Relaxed surfaces of Cr (Pm-3n)

Miller indices refer to the conventional cell with roughly a = 4.5 Å. A slab's termination, or an adsorbate's site, needn't be the most stable one. Unless it was free, the lattice is the bulk crystal's, which may come from another functional.

A (100) slab (Cr32), relaxed in r2SCAN:
32
Lattice="6.3762 0 0 0 6.3762 0 0 0 23.2974" pbc="T T F"
Cr 1.594 1.594 7.33
Cr 0.007 0.007 8.258
Cr 3.181 3.181 8.258
Cr 3.993 0.825 8.403
Cr 5.571 2.363 8.403
Cr 0.825 3.993 8.403
Cr 2.363 5.571 8.403
Cr 4.782 4.782 9.15
Cr 1.594 1.594 9.395
Cr 3.187 0.001 10.545
Cr 5.599 0.775 10.534
Cr 3.966 2.413 10.534
Cr 0.001 3.187 10.545
Cr 2.413 3.966 10.534
Cr 0.775 5.599 10.534
Cr 4.782 4.782 11.525
Cr 1.594 1.594 11.772
Cr 3.963 0.777 12.763
Cr 5.602 2.411 12.763
Cr 3.189 3.189 12.752
Cr 0.777 3.963 12.763
Cr 2.411 5.602 12.763
Cr 6.375 6.375 12.752
Cr 4.782 4.782 13.903
Cr 1.594 1.594 14.148
Cr 5.551 0.805 14.895
Cr 4.013 2.383 14.895
Cr 2.383 4.013 14.895
Cr 0.805 5.551 14.895
Cr 6.369 3.195 15.04
Cr 3.195 6.369 15.04
Cr 4.782 4.782 15.968

A (100) slab with F added as an adsorbate (Cr32F), relaxed in r2SCAN with the first 17 atoms held:
33
Lattice="6.3762 0 0 0 6.3762 0 0 0 23.2974" pbc="T T F"
Cr 1.594 1.594 6.08
Cr 0.007 0.007 7.008
Cr 3.181 3.181 7.008
Cr 3.993 0.825 7.153
Cr 5.571 2.363 7.153
Cr 0.825 3.993 7.153
Cr 2.363 5.571 7.153
Cr 4.782 4.782 7.9
Cr 1.594 1.594 8.145
Cr 3.187 0.001 9.295
Cr 5.599 0.775 9.284
Cr 3.966 2.413 9.284
Cr 0.001 3.187 9.295
Cr 2.413 3.966 9.284
Cr 0.775 5.599 9.284
Cr 4.782 4.782 10.275
Cr 1.594 1.594 10.522
Cr 3.978 0.781 11.503
Cr 5.583 2.397 11.508
Cr 3.185 3.185 11.498
Cr 0.781 3.978 11.503
Cr 2.397 5.583 11.508
Cr 6.365 6.365 11.563
Cr 4.775 4.775 12.648
Cr 1.571 1.571 12.813
Cr 3.985 2.342 13.636
Cr 2.342 3.985 13.636
Cr 5.495 0.854 13.735
Cr 6.354 3.147 13.724
Cr 0.854 5.495 13.735
Cr 3.147 6.354 13.724
Cr 4.79 4.79 14.687
F 6.138 6.138 15.35

A (100) slab with F added as an adsorbate (Cr32F), relaxed in r2SCAN with the first 17 atoms held:
33
Lattice="6.3762 0 0 0 6.3762 0 0 0 23.2974" pbc="T T F"
Cr 1.594 1.594 6.08
Cr 0.007 0.007 7.008
Cr 3.181 3.181 7.008
Cr 3.993 0.825 7.153
Cr 5.571 2.363 7.153
Cr 0.825 3.993 7.153
Cr 2.363 5.571 7.153
Cr 4.782 4.782 7.9
Cr 1.594 1.594 8.145
Cr 3.187 0.001 9.295
Cr 5.599 0.775 9.284
Cr 3.966 2.413 9.284
Cr 0.001 3.187 9.295
Cr 2.413 3.966 9.284
Cr 0.775 5.599 9.284
Cr 4.782 4.782 10.275
Cr 1.594 1.594 10.522
Cr 6.372 0.005 11.492
Cr 3.955 0.773 11.54
Cr 3.209 3.178 11.513
Cr 0.785 3.955 11.491
Cr 2.413 5.601 11.483
Cr 5.597 2.415 11.564
Cr 4.791 4.779 12.647
Cr 1.56 1.649 12.879
Cr 5.572 0.743 13.635
Cr 2.369 4.053 13.574
Cr 0.805 5.542 13.599
Cr 3.184 0.03 13.787
Cr 3.989 2.384 13.753
Cr 0.061 3.174 13.862
Cr 4.759 4.897 14.697
F 5.119 3.022 15.4

A (100) slab with F added as an adsorbate (Cr32F), relaxed in r2SCAN with the first 17 atoms held:
33
Lattice="6.3762 0 0 0 6.3762 0 0 0 23.2974" pbc="T T F"
Cr 1.594 1.594 6.08
Cr 0.007 0.007 7.008
Cr 3.181 3.181 7.008
Cr 3.993 0.825 7.153
Cr 5.571 2.363 7.153
Cr 0.825 3.993 7.153
Cr 2.363 5.571 7.153
Cr 4.782 4.782 7.9
Cr 1.594 1.594 8.145
Cr 3.187 0.001 9.295
Cr 5.599 0.775 9.284
Cr 3.966 2.413 9.284
Cr 0.001 3.187 9.295
Cr 2.413 3.966 9.284
Cr 0.775 5.599 9.284
Cr 4.782 4.782 10.275
Cr 1.594 1.594 10.522
Cr 0.003 0.002 11.508
Cr 3.959 0.783 11.505
Cr 5.608 2.407 11.506
Cr 3.187 3.187 11.508
Cr 0.784 3.959 11.506
Cr 2.407 5.608 11.506
Cr 4.785 4.783 12.486
Cr 1.598 1.595 12.907
Cr 5.532 0.788 13.636
Cr 4.042 2.402 13.636
Cr 2.406 4.038 13.636
Cr 0.791 5.53 13.636
Cr 6.29 3.281 13.803
Cr 3.283 6.287 13.804
Cr 4.788 4.786 14.885
F 4.786 4.785 16.601
